Relaxed structures: Fm-3m NaCl(110) on Fdd2 Au2O3(110)

3 cells of NaCl(110) on 2 of Au2O3(110), with [1-10] along [001]; the film is strained by −0.1% and −2.0% in the plane and +1.2% along its normal. The learned potential PET-MAD placed the film on the substrate, for up to three pairs of terminations. DFT then relaxed up to 6 Å on each side of the interface, with the rest of the substrate held and the rest of the film rigid, and the same atoms of each slab alone.

The interface (48 Au, 30 Cl, 30 Na and 72 O atoms), relaxed in r2SCAN+rVV10:
180
Lattice="3.8468 0 0 0 16.63 0 0 0 57.6" pbc="T T F"
O 0.167 3.611 7.001
O 0.167 11.926 7.001
Au 0.316 5.36 7.901
Au 0.316 13.675 7.901
O 3.359 1.013 8.143
O 3.359 9.328 8.143
Au 2.754 2.865 8.32
Au 2.754 11.18 8.32
O 2.236 5.011 8.365
O 2.236 13.326 8.365
O 0.481 6.811 9.386
O 0.481 15.126 9.386
Au 0.859 0.483 9.508
Au 0.859 8.798 9.508
O 1.38 2.389 9.768
O 1.38 10.704 9.768
Au 1.891 5.619 10.323
Au 1.891 13.934 10.323
O 2.157 0.024 10.952
O 3.134 4.237 10.962
O 2.157 8.339 10.952
O 3.134 12.552 10.962
Au 1.898 2.879 11.677
Au 1.898 11.194 11.677
O 1.437 6.025 12.225
O 1.437 14.34 12.225
Au 0.94 7.958 12.438
Au 0.94 16.273 12.438
O 0.482 1.623 12.498
O 0.482 9.938 12.498
O 2.405 3.504 13.543
O 2.405 11.819 13.543
Au 2.864 5.484 13.603
Au 2.864 13.799 13.603
O 3.367 7.418 13.84
O 3.367 15.733 13.84
Au 3.825 2.235 14.348
Au 3.825 10.55 14.348
O 1.222 0.893 15.059
O 0.26 5.05 15.059
O 1.222 9.208 15.059
O 0.26 13.365 15.059
Au 3.825 7.865 15.77
Au 3.825 16.18 15.77
O 3.367 2.683 16.278
O 3.367 10.998 16.278
Au 2.864 4.617 16.515
Au 2.864 12.932 16.515
O 2.405 6.597 16.574
O 2.405 14.912 16.574
O 0.482 0.162 17.619
O 0.482 8.477 17.619
Au 0.94 2.143 17.679
Au 0.94 10.458 17.679
O 1.444 4.077 17.916
O 1.444 12.392 17.916
Au 1.902 7.209 18.424
Au 1.902 15.524 18.424
O 2.184 1.709 19.135
O 3.146 5.867 19.135
O 2.184 10.024 19.135
O 3.146 14.182 19.135
Au 1.902 4.524 19.846
Au 1.902 12.839 19.846
O 1.444 7.656 20.354
O 1.444 15.971 20.354
Au 0.94 1.275 20.591
Au 0.94 9.59 20.591
O 0.482 3.256 20.651
O 0.482 11.571 20.651
O 2.405 5.136 21.696
O 2.405 13.451 21.696
Au 2.864 7.116 21.756
Au 2.864 15.431 21.756
O 3.367 0.735 21.993
O 3.367 9.05 21.993
Au 3.825 3.868 22.501
Au 3.825 12.183 22.501
O 1.222 2.525 23.212
O 0.26 6.683 23.212
O 1.222 10.84 23.212
O 0.26 14.998 23.212
Au 3.825 1.183 23.923
Au 3.825 9.498 23.923
O 3.367 4.315 24.431
O 3.367 12.63 24.431
Au 2.864 6.249 24.668
O 2.405 8.229 24.728
Au 2.864 14.564 24.668
O 2.405 16.544 24.728
O 0.48 1.799 25.76
Au 0.94 3.773 25.83
O 0.512 10.109 25.757
Au 0.96 12.104 25.82
O 1.44 5.698 26.052
O 1.477 14.019 26.11
Au 1.878 0.533 26.578
Au 1.928 8.831 26.552
O 3.163 7.477 27.24
O 2.232 11.661 27.219
O 2.167 3.376 27.302
O 3.06 15.839 27.386
Au 1.921 6.138 27.963
Au 1.799 14.522 28.103
O 1.368 1.016 28.481
O 1.502 9.257 28.461
Au 0.886 2.942 28.743
Au 1.068 11.166 28.713
O 0.455 13.108 28.834
O 0.516 4.915 28.892
O 2.43 6.801 29.76
Au 3.079 8.702 29.819
O 2.064 15.293 29.919
Au 2.702 0.565 29.951
O 3.356 2.451 30.094
O 3.827 10.469 30.255
Au 0.085 5.783 30.672
Au 0.144 13.101 30.818
O 2.05 12.684 31.025
O 1.275 4.693 31.687
Cl 3.746 0.264 32.066
Na 3.135 3.414 32.123
Na 1.937 14.876 32.214
Cl 3.62 7.199 32.534
Na 0.128 10.128 32.52
Cl 0.049 12.852 33.162
Na 1.731 6.318 34.314
Cl 1.982 9.637 34.484
Cl 2.009 3.634 34.646
Na 1.959 1.029 34.825
Cl 1.938 15.08 34.913
Na 1.964 12.336 34.951
Cl 3.813 6.606 36.49
Na 0.047 3.849 36.632
Na 0.038 9.354 36.559
Cl 0.033 1.105 36.737
Cl 0.033 12.151 36.78
Na 0.02 14.973 36.758
Na 1.95 1.073 38.679
Cl 1.95 3.845 38.679
Na 1.95 6.616 38.679
Cl 1.95 9.388 38.679
Na 1.95 12.16 38.679
Cl 1.95 14.931 38.679
Cl 0.026 1.073 40.666
Na 0.026 3.845 40.666
Cl 0.026 6.616 40.666
Na 0.026 9.388 40.666
Cl 0.026 12.16 40.666
Na 0.026 14.931 40.666
Na 1.95 1.073 42.652
Cl 1.95 3.845 42.652
Na 1.95 6.616 42.652
Cl 1.95 9.388 42.652
Na 1.95 12.16 42.652
Cl 1.95 14.931 42.652
Cl 0.026 1.073 44.639
Na 0.026 3.845 44.639
Cl 0.026 6.616 44.639
Na 0.026 9.388 44.639
Cl 0.026 12.16 44.639
Na 0.026 14.931 44.639
Na 1.946 1.073 46.595
Cl 1.951 3.844 46.644
Na 1.946 6.617 46.595
Cl 1.951 9.388 46.644
Na 1.946 12.16 46.595
Cl 1.951 14.931 46.644
Cl 0.025 1.072 48.587
Cl 0.025 6.616 48.587
Cl 0.025 12.159 48.587
Na 0.032 3.846 48.681
Na 0.032 9.389 48.681
Na 0.032 14.933 48.681
Na 1.945 1.075 50.431
Na 1.945 6.618 50.431
Na 1.945 12.161 50.431
Cl 1.955 3.843 50.63
Cl 1.955 9.386 50.63
Cl 1.955 14.93 50.63

The strained slab of Fm-3m NaCl(110) alone (30 Cl and 30 Na atoms), relaxed in r2SCAN+rVV10:
60
Lattice="3.8468 0 0 0 16.63 0 0 0 32" pbc="T T F"
Cl 0.018 1.044 7.029
Cl 0.015 6.587 7.031
Cl 0.01 12.131 7.03
Na 0.011 3.82 7.226
Na 0.009 9.367 7.223
Na 0.01 14.907 7.225
Na 1.941 1.047 8.972
Na 1.939 6.59 8.974
Na 1.931 12.133 8.973
Cl 1.936 3.818 9.076
Cl 1.934 9.36 9.072
Cl 1.935 14.903 9.073
Cl 0.015 1.045 11.018
Cl 0.013 6.589 11.018
Cl 0.013 12.132 11.018
Na 0.012 3.818 11.066
Na 0.013 9.359 11.063
Na 0.013 14.904 11.062
Na 1.938 1.047 13.019
Cl 1.938 3.819 13.019
Na 1.938 6.59 13.019
Cl 1.938 9.362 13.019
Na 1.938 12.134 13.019
Cl 1.938 14.905 13.019
Cl 0.014 1.047 15.006
Na 0.014 3.819 15.006
Cl 0.014 6.59 15.006
Na 0.014 9.362 15.006
Cl 0.014 12.134 15.006
Na 0.014 14.905 15.006
Na 1.938 1.047 16.993
Cl 1.938 3.819 16.993
Na 1.938 6.59 16.993
Cl 1.938 9.362 16.993
Na 1.938 12.134 16.993
Cl 1.938 14.905 16.993
Cl 0.014 1.047 18.98
Na 0.014 3.819 18.98
Cl 0.014 6.59 18.98
Na 0.014 9.362 18.98
Cl 0.014 12.134 18.98
Na 0.014 14.905 18.98
Na 1.934 1.047 20.936
Na 1.934 6.591 20.936
Na 1.934 12.134 20.936
Cl 1.939 3.818 20.984
Cl 1.939 9.362 20.984
Cl 1.939 14.905 20.984
Cl 0.012 1.046 22.927
Cl 0.012 6.59 22.927
Cl 0.012 12.133 22.927
Na 0.02 3.82 23.021
Na 0.02 9.364 23.021
Na 0.02 14.907 23.021
Na 1.932 1.049 24.772
Na 1.932 6.592 24.772
Na 1.932 12.135 24.772
Cl 1.942 3.817 24.971
Cl 1.942 9.36 24.971
Cl 1.942 14.904 24.971
